Relaxed structures from a DFT study of these cases:
- a layer of atomic O on the Al/Ni-terminated NiAl(110) surface; 5.7 O atoms/nm²
- subsurface interstitial O under the Al/Ni-terminated NiAl(110) surface
- inward diffusion of O at the Al/Ni-terminated NiAl(110) surface
- outward diffusion of O at the Al/Ni-terminated NiAl(110) surface
- the transition state for diffusion of O into the Al/Ni-terminated NiAl(110) surface

They can include metastable forms, forms that only their symmetry keeps from distorting, and reference structures, such as a clean host or a free molecule. Many lattices were held, and may come from another functional. Learned potentials proposed many of the starting structures, and made any amorphous part.

A slab (36 Al, 36 Ni and 4 O atoms), relaxed in rev-vdW-DF2 with the first 24 atoms held:
76
Lattice="8.6358 0 0 -2.8786 8.1419 0 0 0 23.7" pbc="T T F"
Ni 0 0 5.5
Al 6.237 0.678 5.5
Ni 3.838 1.357 5.5
Al 1.439 2.035 5.5
Ni -0.96 2.714 5.5
Al 5.277 3.392 5.5
Ni 2.879 4.071 5.5
Al 0.48 4.75 5.5
Ni -1.919 5.428 5.5
Al 4.318 6.106 5.5
Ni 1.919 6.785 5.5
Al -0.48 7.463 5.5
Al 4.318 0 7.535
Ni 1.919 0.678 7.535
Al -0.48 1.357 7.535
Ni 5.757 2.035 7.535
Al 3.358 2.714 7.535
Ni 0.959 3.392 7.535
Al -1.439 4.071 7.535
Ni 4.798 4.75 7.535
Al 2.399 5.428 7.535
Ni 0 6.106 7.535
Al -2.399 6.785 7.535
Ni 3.838 7.463 7.535
Al 4.315 6.114 9.547
Ni 0.004 0.014 9.557
Al 6.234 0.687 9.558
Ni 3.827 1.347 9.562
Al 1.44 2.042 9.568
Ni -0.946 2.717 9.575
Al 5.285 3.376 9.552
Ni 2.885 4.068 9.561
Al 0.481 4.751 9.577
Ni 6.714 5.417 9.567
Ni 1.911 6.792 9.565
Al -0.483 7.457 9.571
Ni 4.802 4.736 11.517
Al 4.307 0.006 11.631
Ni 1.904 0.685 11.586
Al -0.481 1.359 11.638
Ni 5.77 2.026 11.601
Al 3.363 2.698 11.606
Ni 0.973 3.389 11.623
Al -1.418 4.066 11.637
Al 2.382 5.434 11.598
Ni 0 6.108 11.625
Al -2.401 6.795 11.592
Ni 3.81 7.477 11.552
Al 5.287 3.426 13.535
Al 4.328 6.077 13.476
Al 6.241 0.667 13.617
Al 1.446 2.01 13.63
Ni 2.859 4.062 13.608
Ni -1.894 5.479 13.643
Al -0.489 7.49 13.608
Al 0.47 4.752 13.669
Ni 1.897 6.785 13.719
Ni 5.741 8.126 13.692
Ni 3.846 1.368 13.754
Ni -0.942 2.666 13.807
Ni 4.781 4.784 15.414
Ni 3.891 7.084 15.478
Ni 2.113 0.715 15.578
Ni 5.629 2.426 15.602
Ni 0.761 3.259 15.551
Ni 0.182 6.295 15.574
Al 4.525 0.099 15.833
Al 7.903 1.268 15.944
Al 3.33 2.793 15.909
Al -1.452 4.187 15.892
Al 2.376 5.348 15.917
Al 6.156 6.772 16.19
O 6.205 0.665 16.471
O 0.552 0.321 16.767
O 2.149 3.806 16.831
O -1.205 5.703 16.839

A slab (36 Al, 36 Ni and 4 O atoms), relaxed in rev-vdW-DF2 with the first 24 atoms held:
76
Lattice="8.6358 0 0 -2.8786 8.1419 0 0 0 23.7" pbc="T T F"
Ni 0 0 5.5
Al 6.237 0.678 5.5
Ni 3.838 1.357 5.5
Al 1.439 2.035 5.5
Ni -0.96 2.714 5.5
Al 5.277 3.392 5.5
Ni 2.879 4.071 5.5
Al 0.48 4.75 5.5
Ni -1.919 5.428 5.5
Al 4.318 6.106 5.5
Ni 1.919 6.785 5.5
Al -0.48 7.463 5.5
Al 4.318 0 7.535
Ni 1.919 0.678 7.535
Al -0.48 1.357 7.535
Ni 5.757 2.035 7.535
Al 3.358 2.714 7.535
Ni 0.959 3.392 7.535
Al -1.439 4.071 7.535
Ni 4.798 4.75 7.535
Al 2.399 5.428 7.535
Ni 0 6.106 7.535
Al -2.399 6.785 7.535
Ni 3.838 7.463 7.535
Ni 0.013 0.006 9.558
Al 6.242 0.671 9.553
Ni 3.825 1.333 9.558
Al 1.443 2.037 9.568
Ni -0.953 2.714 9.567
Al 5.273 3.385 9.552
Ni 2.875 4.088 9.558
Al 0.473 4.758 9.567
Ni 6.697 5.42 9.566
Al 4.313 6.12 9.56
Ni 1.91 6.782 9.578
Al -0.485 7.449 9.578
Ni 4.806 4.764 11.548
Ni 1.928 0.66 11.614
Al -0.482 1.39 11.603
Ni 5.751 2.008 11.553
Al 3.366 2.711 11.565
Ni 0.99 3.433 11.586
Al -1.421 4.044 11.611
Al 2.403 5.452 11.626
Al -2.396 6.788 11.615
Ni 3.841 7.478 11.607
Al 1.449 8.129 11.62
Ni -0.019 6.091 11.651
Al 5.301 3.346 13.519
Ni 8.533 0.135 13.582
Al 6.213 0.694 13.643
Ni 3.823 1.378 13.618
Al 1.46 2.093 13.578
Ni 2.922 4.062 13.592
Ni 6.755 5.286 13.618
Al 4.34 6.126 13.615
Al -0.393 7.456 13.624
Al 0.523 4.73 13.681
Ni -0.915 2.718 13.797
Ni 1.935 6.751 13.799
O -1.724 7.309 14.858
Ni 4.837 4.657 15.365
Ni 2.072 0.896 15.523
Ni 5.723 2.116 15.554
Ni 0.859 3.241 15.616
Ni 3.747 7.43 15.603
Ni 0.268 6.097 15.678
Al 4.352 0.088 15.787
Al 2.514 5.368 15.865
Al 8.054 1.365 15.975
Al 3.418 2.768 15.998
Al 7.162 4.044 15.973
Al 6.074 6.535 16.274
O 2.28 3.887 16.865
O -1.186 5.575 16.91
O 5.251 7.977 16.899

A slab (36 Al, 36 Ni and 4 O atoms), relaxed in rev-vdW-DF2 with the first 24 atoms held:
76
Lattice="8.6358 0 0 -2.8786 8.1419 0 0 0 23.7" pbc="T T F"
Ni 0 0 5.5
Al 6.237 0.678 5.5
Ni 3.838 1.357 5.5
Al 1.439 2.035 5.5
Ni -0.96 2.714 5.5
Al 5.277 3.392 5.5
Ni 2.879 4.071 5.5
Al 0.48 4.75 5.5
Ni -1.919 5.428 5.5
Al 4.318 6.106 5.5
Ni 1.919 6.785 5.5
Al -0.48 7.463 5.5
Al 4.318 0 7.535
Ni 1.919 0.678 7.535
Al -0.48 1.357 7.535
Ni 5.757 2.035 7.535
Al 3.358 2.714 7.535
Ni 0.959 3.392 7.535
Al -1.439 4.071 7.535
Ni 4.798 4.75 7.535
Al 2.399 5.428 7.535
Ni 0 6.106 7.535
Al -2.399 6.785 7.535
Ni 3.838 7.463 7.535
Al 1.448 2.036 9.545
Al 0.481 4.758 9.548
Ni 0.006 0.009 9.559
Al 6.241 0.681 9.577
Ni 3.842 1.351 9.563
Ni -0.956 2.714 9.569
Al 5.284 3.386 9.574
Ni 2.891 4.078 9.559
Ni 6.706 5.418 9.564
Al 4.322 6.114 9.567
Ni 1.921 6.79 9.573
Al -0.478 7.459 9.556
Ni 1.01 3.416 11.521
Al 4.328 0.001 11.626
Ni 1.939 0.684 11.552
Al -0.47 1.361 11.62
Ni 5.775 2.03 11.634
Al 3.391 2.719 11.599
Al -1.426 4.068 11.623
Ni 4.83 4.771 11.594
Al 2.425 5.449 11.614
Ni 0.025 6.114 11.574
Al -2.387 6.794 11.612
Ni 3.853 7.468 11.614
Al 1.421 2.093 13.506
Al 0.497 4.692 13.529
Al 6.234 0.65 13.631
Al 5.285 3.387 13.628
Ni 2.952 4.098 13.642
Al -0.509 7.452 13.602
Ni 3.81 1.336 13.677
Ni 7.64 2.682 13.745
Ni -1.914 5.451 13.652
Al 4.33 6.151 13.653
Ni 1.9 6.801 13.741
Ni -2.87 8.131 13.69
Ni 1.846 0.935 15.401
Ni 0.103 5.862 15.428
Ni 0.765 3.308 15.547
Ni 4.743 4.756 15.501
Ni 5.632 1.93 15.554
Ni 3.575 7.431 15.653
Al 8.026 1.325 15.897
Al 3.359 2.751 15.858
Al 7.1 3.964 15.893
Al 2.386 5.344 15.853
Al 1.205 8.085 15.912
Al -2.151 6.909 16.306
O -0.44 7.488 16.634
O 2.252 3.815 16.81
O 6.175 5.225 16.781
O 5.138 7.939 16.838

A slab (36 Al, 36 Ni and 4 O atoms), relaxed in rev-vdW-DF2 with the first 24 atoms held:
76
Lattice="8.6358 0 0 -2.8786 8.1419 0 0 0 23.7" pbc="T T F"
Ni 0 0 5.5
Al 6.237 0.678 5.5
Ni 3.838 1.357 5.5
Al 1.439 2.035 5.5
Ni -0.96 2.714 5.5
Al 5.277 3.392 5.5
Ni 2.879 4.071 5.5
Al 0.48 4.75 5.5
Ni -1.919 5.428 5.5
Al 4.318 6.106 5.5
Ni 1.919 6.785 5.5
Al -0.48 7.463 5.5
Al 4.318 0 7.535
Ni 1.919 0.678 7.535
Al -0.48 1.357 7.535
Ni 5.757 2.035 7.535
Al 3.358 2.714 7.535
Ni 0.959 3.392 7.535
Al -1.439 4.071 7.535
Ni 4.798 4.75 7.535
Al 2.399 5.428 7.535
Ni 0 6.106 7.535
Al -2.399 6.785 7.535
Ni 3.838 7.463 7.535
Al 5.279 3.383 9.543
Al 4.316 6.117 9.548
Ni 0.005 0.01 9.585
Al 6.237 0.677 9.559
Ni 3.838 1.351 9.56
Al 1.439 2.032 9.562
Ni -0.948 2.681 9.587
Ni 2.88 4.067 9.557
Al 0.479 4.75 9.553
Ni 6.705 5.455 9.592
Ni 1.918 6.79 9.56
Al -0.481 7.466 9.562
Al 7.196 4.069 11.522
Ni 4.752 4.73 11.517
Ni 1.911 0.678 11.568
Ni 5.7 2.016 11.568
Al 3.362 2.699 11.607
Ni 1.003 3.415 11.568
Al 2.384 5.429 11.597
Ni 0.042 6.116 11.572
Ni 3.809 7.458 11.561
Al 1.433 8.141 11.628
Al 8.148 1.353 11.677
Al 6.231 6.795 11.654
O 7.155 4.095 13.386
Al 6.208 0.623 13.645
Al 1.522 2.029 13.631
Al 5.373 3.42 13.644
Ni 2.911 4.07 13.625
Al 4.264 6.11 13.566
Al -0.419 7.538 13.632
Ni 0.004 0.003 13.747
Ni 3.869 1.421 13.73
Al 0.383 4.676 13.673
Ni 1.858 6.688 13.704
Ni -0.77 2.328 13.988
Ni -2.031 5.886 13.992
Ni 4.821 4.803 15.492
Ni 2.12 0.737 15.602
Ni 5.803 2.064 15.649
Ni 0.877 3.321 15.606
Ni 0.134 6.151 15.586
Ni 3.828 7.336 15.567
Al 4.434 0.022 15.809
Al 3.476 2.751 15.898
Al 2.439 5.401 15.902
Al 8.091 1.249 16.076
Al 7.183 4.037 16.153
Al 6.181 6.737 16.321
O 2.368 3.843 16.824
O 0.711 0.27 16.902
O -1.189 5.624 16.967

A slab (36 Al, 36 Ni and 4 O atoms), relaxed in rev-vdW-DF2 with the first 24 atoms held:
76
Lattice="8.6358 0 0 -2.8786 8.1419 0 0 0 23.7" pbc="T T F"
Ni 0 0 5.5
Al 6.237 0.678 5.5
Ni 3.838 1.357 5.5
Al 1.439 2.035 5.5
Ni -0.96 2.714 5.5
Al 5.277 3.392 5.5
Ni 2.879 4.071 5.5
Al 0.48 4.75 5.5
Ni -1.919 5.428 5.5
Al 4.318 6.106 5.5
Ni 1.919 6.785 5.5
Al -0.48 7.463 5.5
Al 4.318 0 7.535
Ni 1.919 0.678 7.535
Al -0.48 1.357 7.535
Ni 5.757 2.035 7.535
Al 3.358 2.714 7.535
Ni 0.959 3.392 7.535
Al -1.439 4.071 7.535
Ni 4.798 4.75 7.535
Al 2.399 5.428 7.535
Ni 0 6.106 7.535
Al -2.399 6.785 7.535
Ni 3.838 7.463 7.535
Ni 0.004 0.011 9.54
Al 6.227 0.686 9.547
Al 5.273 3.374 9.549
Al 4.309 6.112 9.541
Ni 3.82 1.343 9.579
Al 1.436 2.043 9.576
Ni -0.955 2.719 9.56
Ni 2.875 4.071 9.583
Al 0.477 4.755 9.59
Ni 6.707 5.41 9.551
Ni 1.915 6.791 9.59
Al -0.478 7.443 9.571
Ni 4.795 4.74 11.516
Ni 3.811 7.485 11.541
Ni 1.904 0.645 11.574
Al 8.149 1.353 11.598
Ni 5.737 2.015 11.583
Al 3.351 2.704 11.615
Ni 0.952 3.4 11.649
Al -1.432 4.059 11.615
Al 2.375 5.435 11.623
Al 6.23 6.786 11.555
Al 4.3 0 11.656
Ni -0.005 6.109 11.682
Ni 6.689 5.472 13.549
Al 4.286 6.115 13.49
Al 6.238 0.689 13.626
Al 1.47 1.959 13.567
Al 5.316 3.426 13.567
Ni 2.88 4.089 13.635
Ni 5.734 8.09 13.599
Ni 3.866 1.42 13.732
Ni -0.901 2.667 13.659
Al 0.461 4.741 13.724
Al -0.492 7.486 13.682
Ni 1.878 6.76 13.75
Ni 4.859 4.9 15.388
Ni 3.852 7.33 15.462
Ni 2.174 0.773 15.633
Ni 5.904 2.256 15.554
Ni 1.196 2.988 15.591
O 0.236 4.637 15.586
Al 4.56 0.195 15.846
Al 8.082 1.301 15.78
Ni 0.121 6.571 15.817
Al 2.448 5.446 15.904
Al 3.63 2.812 15.953
Al -1.51 4.297 16.066
Al 5.99 6.896 16.441
O 2.495 3.901 16.827
O 0.609 0.446 16.854
O -1.395 5.827 17.03

A slab (36 Al, 36 Ni and 4 O atoms), relaxed in rev-vdW-DF2 with the first 24 atoms held:
76
Lattice="8.6358 0 0 -2.8786 8.1419 0 0 0 23.7" pbc="T T F"
Ni 0 0 5.5
Al 6.237 0.678 5.5
Ni 3.838 1.357 5.5
Al 1.439 2.035 5.5
Ni -0.96 2.714 5.5
Al 5.277 3.392 5.5
Ni 2.879 4.071 5.5
Al 0.48 4.75 5.5
Ni -1.919 5.428 5.5
Al 4.318 6.106 5.5
Ni 1.919 6.785 5.5
Al -0.48 7.463 5.5
Al 4.318 0 7.535
Ni 1.919 0.678 7.535
Al -0.48 1.357 7.535
Ni 5.757 2.035 7.535
Al 3.358 2.714 7.535
Ni 0.959 3.392 7.535
Al -1.439 4.071 7.535
Ni 4.798 4.75 7.535
Al 2.399 5.428 7.535
Ni 0 6.106 7.535
Al -2.399 6.785 7.535
Ni 3.838 7.463 7.535
Ni 8.633 0 9.567
Al 6.235 0.681 9.574
Ni 3.833 1.358 9.56
Al 1.433 2.039 9.552
Ni 7.671 2.719 9.566
Al 5.276 3.389 9.564
Ni 2.879 4.07 9.563
Al 0.479 4.752 9.562
Ni 6.716 5.419 9.568
Al 4.32 6.106 9.562
Ni 1.931 6.787 9.566
Al -0.477 7.455 9.553
Ni 1.893 0.668 11.534
Al 4.317 0.003 11.616
Al 8.133 1.36 11.625
Ni 5.745 2.052 11.608
Al 3.355 2.715 11.612
Ni 0.949 3.39 11.57
Al -1.436 4.072 11.639
Ni 4.804 4.742 11.58
Al 2.396 5.42 11.613
Ni 0 6.107 11.586
Al 6.233 6.772 11.613
Ni 3.83 7.446 11.597
Al 1.45 1.99 13.519
Al -0.5 7.507 13.539
Al 6.233 0.686 13.597
Al 5.286 3.408 13.619
Al 0.491 4.754 13.614
Al 4.331 6.079 13.607
Ni 3.851 1.381 13.692
Ni 2.877 4.091 13.694
Ni -1.895 5.431 13.745
Ni 1.932 6.745 13.675
Ni 5.715 8.107 13.675
Ni -0.953 2.755 13.757
Ni 2.067 0.748 15.537
Ni 5.857 2.075 15.536
Ni 1.012 3.069 15.462
Ni 4.848 4.76 15.533
Ni 0.039 6.477 15.492
Ni 3.743 7.402 15.464
Al 4.435 0.137 15.842
Al 8.083 1.252 15.897
Al 3.448 2.713 15.907
Al -1.175 4.159 15.998
Al 2.244 5.358 15.97
Al -2.374 6.806 16.025
O 0.535 4.771 16.461
O 3.35 4.25 16.83
O 0.585 0.244 16.852
O 6.349 5.239 16.869
